Relaxed surfaces of ScNi3Zn9 (C2/m)

Miller indices refer to the conventional cell with roughly a = 5.0 Å, b = 12.2 Å, c = 6.5 Å, beta = 111.6°. A slab's termination, or an adsorbate's site, needn't be the most stable one. Unless it was free, the lattice is the bulk crystal's, which may come from another functional.

A (11-1) slab (6 Ni, 2 Sc and 18 Zn atoms), relaxed in RPBE with the first 12 atoms held:
26
Lattice="6.6394 0 0 0.9967 6.6134 0 0 0 22.3929" pbc="T T F"
Zn 6.376 2.273 9.623
Ni 4.287 0.855 9.657
Ni 1.466 4.162 9.657
Zn 3.195 6.05 9.692
Zn 5.686 5.018 10.3
Zn 2.228 1.898 10.581
Sc 0 0 11.838
Ni 3.32 0 11.838
Zn 0.498 3.307 11.838
Zn 2.978 4.426 11.812
Zn 4.658 2.188 11.865
Zn 5.408 4.716 13.096
Zn 2.516 4.909 7.357
Ni 5.02 1.779 7.54
Zn 6.555 3.838 7.502
Zn 4.954 6.017 7.453
Sc 2.176 1.709 7.74
Zn 7.381 6.453 8.551
Zn 3.946 3.43 9.104
Zn 1.916 1.588 13.499
Ni 6.123 2.293 13.863
Ni 3.158 5.71 13.884
Zn 4.286 0.616 14.108
Zn 1.286 4.114 14.261
Zn 3.83 3.283 14.551
Zn 0.136 0.102 14.81

A (11-1) slab (6 Ni, 2 Sc and 18 Zn atoms), relaxed in RPBE with the first 13 atoms held:
26
Lattice="6.6394 0 0 0.9967 6.6134 0 0 0 22.3929" pbc="T T F"
Zn 2.516 4.909 6.107
Zn 4.954 6.017 6.203
Ni 5.02 1.779 6.29
Zn 6.555 3.838 6.252
Sc 2.176 1.709 6.49
Zn 7.381 6.453 7.301
Zn 3.946 3.43 7.854
Ni 4.287 0.855 8.407
Zn 6.376 2.273 8.373
Ni 1.466 4.162 8.407
Zn 3.195 6.05 8.442
Zn 5.686 5.018 9.05
Zn 2.228 1.898 9.331
Zn 4.676 2.169 10.522
Zn 3.055 4.362 10.452
Ni 3.309 0.007 10.626
Zn 0.516 3.38 10.609
Sc 1.059 6.575 10.559
Zn 5.461 4.796 11.99
Zn 1.878 1.591 12.248
Ni 6.099 2.322 12.588
Ni 3.113 5.696 12.569
Zn 4.252 0.677 12.861
Zn 1.28 4.1 13.046
Zn 3.8 3.289 13.228
Zn 0.087 0.097 13.516

A (11-1) slab (6 Ni, 2 Sc and 18 Zn atoms), relaxed in RPBE with the first 13 atoms held:
26
Lattice="6.6394 0 0 0.9967 6.6134 0 0 0 22.3929" pbc="T T F"
Zn 0.136 0.102 6.333
Zn 3.83 3.283 6.592
Zn 1.286 4.114 6.882
Zn 4.286 0.616 7.035
Ni 6.123 2.293 7.28
Ni 3.158 5.71 7.259
Zn 1.916 1.588 7.644
Zn 5.408 4.716 8.047
Sc 0 0 9.305
Ni 3.32 0 9.305
Zn 4.658 2.188 9.278
Zn 0.498 3.307 9.305
Zn 2.978 4.426 9.331
Zn 2.245 1.917 10.449
Zn 5.753 5.056 10.85
Ni 4.24 0.857 11.492
Ni 1.494 4.129 11.476
Zn 3.134 6.059 11.457
Zn 6.407 2.197 11.555
Zn 3.983 3.443 11.977
Zn 7.358 6.436 12.652
Sc 2.198 1.736 13.338
Ni 4.973 1.802 13.602
Zn 6.534 3.856 13.6
Zn 4.929 6.018 13.69
Zn 2.528 4.873 13.777

A (11-1) slab with Cl added as an adsorbate (1 Cl, 6 Ni, 2 Sc and 18 Zn atoms), relaxed in RPBE with the first 13 atoms held:
27
Lattice="6.6394 0 0 0.9967 6.6134 0 0 0 22.3929" pbc="T T F"
Zn 0.136 0.102 6.333
Zn 3.83 3.283 6.592
Zn 1.286 4.114 6.882
Zn 4.286 0.616 7.035
Ni 6.123 2.293 7.28
Ni 3.158 5.71 7.259
Zn 1.916 1.588 7.644
Zn 5.408 4.716 8.047
Sc 0 0 9.305
Ni 3.32 0 9.305
Zn 4.658 2.188 9.278
Zn 0.498 3.307 9.305
Zn 2.978 4.426 9.331
Zn 2.222 1.909 10.487
Zn 5.757 5.049 10.828
Zn 3.131 6.087 11.436
Ni 4.257 0.87 11.452
Ni 1.519 4.121 11.493
Zn 6.385 2.224 11.603
Zn 3.967 3.412 11.946
Zn 7.327 6.471 12.593
Sc 2.212 1.726 13.476
Zn 4.94 5.951 13.543
Zn 6.533 3.891 13.573
Ni 4.962 1.79 13.669
Zn 2.489 5.008 13.72
Cl 3.536 2.176 15.479

A (11-1) slab with Cl added as an adsorbate (1 Cl, 6 Ni, 2 Sc and 18 Zn atoms), relaxed in RPBE with the first 13 atoms held:
27
Lattice="6.6394 0 0 0.9967 6.6134 0 0 0 22.3929" pbc="T T F"
Zn 0.136 0.102 6.333
Zn 3.83 3.283 6.592
Zn 1.286 4.114 6.882
Zn 4.286 0.616 7.035
Ni 6.123 2.293 7.28
Ni 3.158 5.71 7.259
Zn 1.916 1.588 7.644
Zn 5.408 4.716 8.047
Sc 0 0 9.305
Ni 3.32 0 9.305
Zn 4.658 2.188 9.278
Zn 0.498 3.307 9.305
Zn 2.978 4.426 9.331
Zn 2.238 1.89 10.526
Zn 5.691 5.013 10.806
Zn 6.379 2.208 11.447
Ni 4.292 0.843 11.46
Zn 3.157 6.041 11.469
Ni 1.502 4.09 11.55
Zn 3.899 3.303 12.079
Zn 7.345 6.328 12.559
Zn 6.271 4.013 13.44
Ni 5.339 1.727 13.563
Sc 1.717 1.833 13.567
Zn 4.859 6.239 13.643
Zn 2.553 4.947 13.815
Cl 2.322 3.049 15.581

A (11-1) slab with Cl added as an adsorbate (1 Cl, 6 Ni, 2 Sc and 18 Zn atoms), relaxed in RPBE with the first 13 atoms held:
27
Lattice="6.6394 0 0 0.9967 6.6134 0 0 0 22.3929" pbc="T T F"
Zn 0.136 0.102 6.333
Zn 3.83 3.283 6.592
Zn 1.286 4.114 6.882
Zn 4.286 0.616 7.035
Ni 6.123 2.293 7.28
Ni 3.158 5.71 7.259
Zn 1.916 1.588 7.644
Zn 5.408 4.716 8.047
Sc 0 0 9.305
Ni 3.32 0 9.305
Zn 4.658 2.188 9.278
Zn 0.498 3.307 9.305
Zn 2.978 4.426 9.331
Zn 2.233 1.896 10.477
Zn 5.738 5.043 10.806
Ni 4.268 0.844 11.449
Zn 6.433 2.158 11.539
Ni 1.499 4.103 11.537
Zn 3.138 6.056 11.464
Zn 3.943 3.392 11.922
Zn 7.35 6.394 12.634
Zn 6.343 3.951 13.435
Sc 2.106 1.813 13.478
Ni 5.019 1.794 13.546
Zn 4.917 6.117 13.654
Zn 2.571 4.932 13.781
Cl 2.332 3.059 15.562

A (11-1) slab with OH added as an adsorbate (1 H, 6 Ni, 1 O, 2 Sc and 18 Zn atoms), relaxed in RPBE with the first 13 atoms held:
28
Lattice="6.6394 0 0 0.9967 6.6134 0 0 0 22.3929" pbc="T T F"
Zn 0.136 0.102 6.333
Zn 3.83 3.283 6.592
Zn 1.286 4.114 6.882
Zn 4.286 0.616 7.035
Ni 6.123 2.293 7.28
Ni 3.158 5.71 7.259
Zn 1.916 1.588 7.644
Zn 5.408 4.716 8.047
Sc 0 0 9.305
Ni 3.32 0 9.305
Zn 4.658 2.188 9.278
Zn 0.498 3.307 9.305
Zn 2.978 4.426 9.331
Zn 2.22 1.913 10.506
Zn 5.76 5.047 10.836
Zn 3.139 6.095 11.44
Ni 4.261 0.867 11.458
Ni 1.513 4.159 11.463
Zn 6.386 2.246 11.602
Zn 3.962 3.413 11.939
Zn 7.329 6.48 12.594
Sc 2.244 1.714 13.525
Zn 4.946 5.881 13.514
Zn 6.582 3.85 13.634
Ni 5.006 1.798 13.667
Zn 2.475 4.994 13.72
O 3.472 2.036 15.043
H 3.674 1.943 15.983

A (11-1) slab with OH added as an adsorbate (1 H, 6 Ni, 1 O, 2 Sc and 18 Zn atoms), relaxed in RPBE with the first 13 atoms held:
28
Lattice="6.6394 0 0 0.9967 6.6134 0 0 0 22.3929" pbc="T T F"
Zn 0.136 0.102 6.333
Zn 3.83 3.283 6.592
Zn 1.286 4.114 6.882
Zn 4.286 0.616 7.035
Ni 6.123 2.293 7.28
Ni 3.158 5.71 7.259
Zn 1.916 1.588 7.644
Zn 5.408 4.716 8.047
Sc 0 0 9.305
Ni 3.32 0 9.305
Zn 4.658 2.188 9.278
Zn 0.498 3.307 9.305
Zn 2.978 4.426 9.331
Zn 2.235 1.886 10.519
Zn 5.709 5.025 10.811
Ni 4.293 0.841 11.461
Zn 6.407 2.194 11.466
Ni 1.496 4.106 11.54
Zn 3.163 6.039 11.483
Zn 3.924 3.332 11.985
Zn 7.35 6.336 12.603
Zn 6.227 4.016 13.44
Ni 5.271 1.744 13.544
Sc 1.821 1.924 13.565
Zn 4.85 6.254 13.684
Zn 2.568 4.914 13.816
O 2.356 3.151 15.067
H 3.164 3.065 15.599

A (11-1) slab with OH added as an adsorbate (1 H, 6 Ni, 1 O, 2 Sc and 18 Zn atoms), relaxed in RPBE with the first 13 atoms held:
28
Lattice="6.6394 0 0 0.9967 6.6134 0 0 0 22.3929" pbc="T T F"
Zn 0.136 0.102 6.333
Zn 3.83 3.283 6.592
Zn 1.286 4.114 6.882
Zn 4.286 0.616 7.035
Ni 6.123 2.293 7.28
Ni 3.158 5.71 7.259
Zn 1.916 1.588 7.644
Zn 5.408 4.716 8.047
Sc 0 0 9.305
Ni 3.32 0 9.305
Zn 4.658 2.188 9.278
Zn 0.498 3.307 9.305
Zn 2.978 4.426 9.331
Zn 2.158 1.796 10.532
Zn 5.725 5.057 10.816
Ni 4.326 0.86 11.458
Ni 1.48 4.176 11.466
Zn 6.426 2.275 11.569
Zn 3.864 3.36 11.709
Zn 3.264 5.981 11.682
Zn 7.49 6.452 12.482
Ni 4.967 2.066 13.543
Zn 6.573 4.114 13.473
Sc 2.12 1.883 13.613
Zn 5.198 6.387 13.789
Zn 4.006 4.22 14.221
O 1.536 2.017 15.388
H 1.108 2.087 16.248

A (11-1) slab (6 Ni, 2 Sc and 18 Zn atoms), relaxed in RPBE with the first 13 atoms held:
26
Lattice="6.6394 0 0 0.9967 6.6134 0 0 0 22.3929" pbc="T T F"
Zn 0.136 0.102 6.333
Zn 3.83 3.283 6.592
Zn 1.286 4.114 6.882
Zn 4.286 0.616 7.035
Ni 6.123 2.293 7.28
Ni 3.158 5.71 7.259
Zn 1.916 1.588 7.644
Zn 5.408 4.716 8.047
Sc 0 0 9.305
Ni 3.32 0 9.305
Zn 4.658 2.188 9.278
Zn 0.498 3.307 9.305
Zn 2.978 4.426 9.331
Zn 2.252 1.906 10.475
Zn 5.692 5.017 10.849
Ni 4.247 0.85 11.515
Zn 6.352 2.236 11.474
Ni 1.503 4.092 11.5
Zn 3.155 6.033 11.462
Zn 3.937 3.343 12.154
Zn 7.345 6.36 12.544
Sc 1.86 1.732 13.357
Ni 5.28 1.726 13.597
Zn 6.47 3.916 13.62
Zn 4.874 6.139 13.687
Zn 2.502 4.888 13.811
